Relaxed crystal structures

K2Se2O7 (C2/c), relaxed in HSE06:
{"group": "C2/c", "cell": {"a": 13.095, "b": 7.66, "c": 7.565, "beta": 92.78}, "sites": [["K", "8f", 0.3545, 0.1512, 0.136], ["Se", "8f", 0.104, 0.1816, 0.368], ["O", "4e", 0, 0.0767, 0.25], ["O", "8f", 0.1696, 0.0153, 0.4349], ["O", "8f", 0.0556, 0.2977, 0.5212], ["O", "8f", 0.1598, 0.3024, 0.2268]]}

Na2Se2O7 (C2/c), relaxed in HSE06:
{"group": "C2/c", "cell": {"a": 13.276, "b": 6.989, "c": 6.968, "beta": 95.28}, "sites": [["Na", "8f", 0.3729, 0.1618, 0.109], ["Se", "8f", 0.1036, 0.1857, 0.3842], ["O", "4e", 0, 0.073, 0.25], ["O", "8f", 0.1715, 0.0018, 0.4443], ["O", "8f", 0.0568, 0.2969, 0.5588], ["O", "8f", 0.1504, 0.3356, 0.2403]]}

Na2Se2O7 (P-1), relaxed in HSE06:
{"group": "P-1", "cell": {"a": 7.015, "b": 7.19, "c": 7.138, "alpha": 66.46, "beta": 82.1, "gamma": 80.71}, "sites": [["Na", "2i", 0.0721, 0.2696, 0.2289], ["Na", "2i", 0.3462, 0.7312, 0.396], ["Se", "2i", 0.1467, 0.2584, 0.7154], ["Se", "2i", 0.3991, 0.82, 0.855], ["O", "2i", 0.0001, 0.806, 0.3984], ["O", "2i", 0.0409, 0.3701, 0.864], ["O", "2i", 0.2529, 0.0323, 0.8985], ["O", "2i", 0.2709, 0.7626, 0.72], ["O", "2i", 0.3193, 0.3699, 0.5581], ["O", "2i", 0.4011, 0.0928, 0.2633], ["O", "2i", 0.4151, 0.6664, 0.0888]]}

Na2Se2O7 (P-1), relaxed in r2SCAN0:
{"group": "P-1", "cell": {"a": 6.921, "b": 6.934, "c": 7.025, "alpha": 65.82, "beta": 82.2, "gamma": 81.33}, "sites": [["Na", "2i", 0.0698, 0.2568, 0.2352], ["Na", "2i", 0.351, 0.7295, 0.3985], ["Se", "2i", 0.1398, 0.2476, 0.7209], ["Se", "2i", 0.4026, 0.8065, 0.863], ["O", "2i", 0.0074, 0.8313, 0.3846], ["O", "2i", 0.0326, 0.3659, 0.866], ["O", "2i", 0.2533, 0.021, 0.908], ["O", "2i", 0.2739, 0.7474, 0.7265], ["O", "2i", 0.3098, 0.3659, 0.5542], ["O", "2i", 0.3994, 0.0952, 0.2601], ["O", "2i", 0.4218, 0.6479, 0.1007]]}

Be2O(NO3)2 (Pa-3), relaxed in HSE06:
{"group": "Pa-3", "cell": {"a": 7.608}, "sites": [["Be", "8c", 0.1065, 0.1065, 0.1065], ["N", "8c", 0.3891, 0.3891, 0.3891], ["O", "4a", 0, 0, 0], ["O", "24d", 0.3341, 0.523, 0.314]]}

K2Mo2O7 (C2/c), relaxed in HSE06:
{"group": "C2/c", "cell": {"a": 14.097, "b": 7.735, "c": 7.605, "beta": 91.87}, "sites": [["K", "8f", 0.3473, 0.1388, 0.1164], ["Mo", "8f", 0.1072, 0.1728, 0.3821], ["O", "4e", 0, 0.0962, 0.25], ["O", "8f", 0.1694, -0.0007, 0.4671], ["O", "8f", 0.0707, 0.3067, 0.5485], ["O", "8f", 0.1779, 0.2949, 0.2491]]}

Li2Se2O7 (P-1), relaxed in HSE06:
{"group": "P-1", "cell": {"a": 6.251, "b": 7.613, "c": 7.556, "alpha": 65.29, "beta": 78.95, "gamma": 71.29}, "sites": [["Li", "2i", 0.0489, 0.3033, 0.1682], ["Li", "2i", 0.3401, 0.6282, 0.3518], ["Se", "2i", 0.1693, 0.289, 0.7209], ["Se", "2i", 0.3992, 0.8137, 0.8587], ["O", "2i", 0.0146, 0.7224, 0.3931], ["O", "2i", 0.0649, 0.4065, 0.8667], ["O", "2i", 0.2773, 0.0488, 0.8932], ["O", "2i", 0.219, 0.8019, 0.7419], ["O", "2i", 0.3812, 0.357, 0.5779], ["O", "2i", 0.3596, 0.1705, 0.2564], ["O", "2i", 0.412, 0.6661, 0.0843]]}

Na2Se2O7 (Pnma), relaxed in HSE06:
{"group": "Pnma", "cell": {"a": 14.447, "b": 9.707, "c": 5.4}, "sites": [["Na", "8d", 0.1084, 0.067, 0.1289], ["Se", "4c", 0.2783, 0.25, 0.7706], ["Se", "4c", 0.4922, 0.25, 0.8636], ["O", "4c", 0.0511, 0.25, 0.3833], ["O", "4c", 0.1964, 0.25, 0.9733], ["O", "4c", 0.3775, 0.25, 0.9751], ["O", "8d", 0.0031, 0.1101, 0.7947], ["O", "8d", 0.2149, 0.6099, 0.1144]]}

Na2Se2O7 (C2/c), relaxed in HSE06:
{"group": "C2/c", "cell": {"a": 7.724, "b": 9.438, "c": 10.263, "beta": 108.06}, "sites": [["Na", "8f", 0.9605, 0.3141, 0.5185], ["Se", "8f", 0.1887, 0.0233, 0.2142], ["O", "4e", 0, 0.1047, 0.25], ["O", "8f", 0.3414, 1.0052, 0.3618], ["O", "8f", 0.2371, 0.1472, 0.1236], ["O", "8f", 0.1212, 0.8779, 0.1351]]}

Na2Se2O7 (Fdd2), relaxed in HSE06:
{"group": "Fdd2", "cell": {"a": 22.797, "b": 8.032, "c": 7.154}, "sites": [["Na", "16b", 0.1766, 0.3245, 0.76], ["Se", "16b", 0.1964, 0.3821, 0.2507], ["O", "16b", 0.2302, 0.554, 0.2928], ["O", "16b", 0.1522, 0.3909, 0.0752], ["O", "16b", 0.1713, 0.2871, 0.4317], ["O", "8a", 0.25, 0.25, 0.1496]]}

Na2Se2O7 (P-1), relaxed in HSE06:
{"group": "P-1", "cell": {"a": 5.758, "b": 7.274, "c": 8.459, "alpha": 79.27, "beta": 83.77, "gamma": 71.92}, "sites": [["Na", "2i", 0.162, 0.3425, 0.3606], ["Na", "2i", 0.1838, 0.8415, 0.8763], ["Se", "2i", 0.2885, 0.8149, 0.3617], ["Se", "2i", 0.3068, 0.3164, 0.9269], ["O", "2i", 0.1058, 0.0343, 0.3222], ["O", "2i", 0.1511, 0.6516, 0.4261], ["O", "2i", 0.1665, 0.1579, 0.9209], ["O", "2i", 0.1755, 0.5302, 0.8298], ["O", "2i", 0.3883, 0.3159, 0.1035], ["O", "2i", 0.3948, 0.7668, 0.1611], ["O", "2i", 0.4743, 0.2041, 0.5471]]}
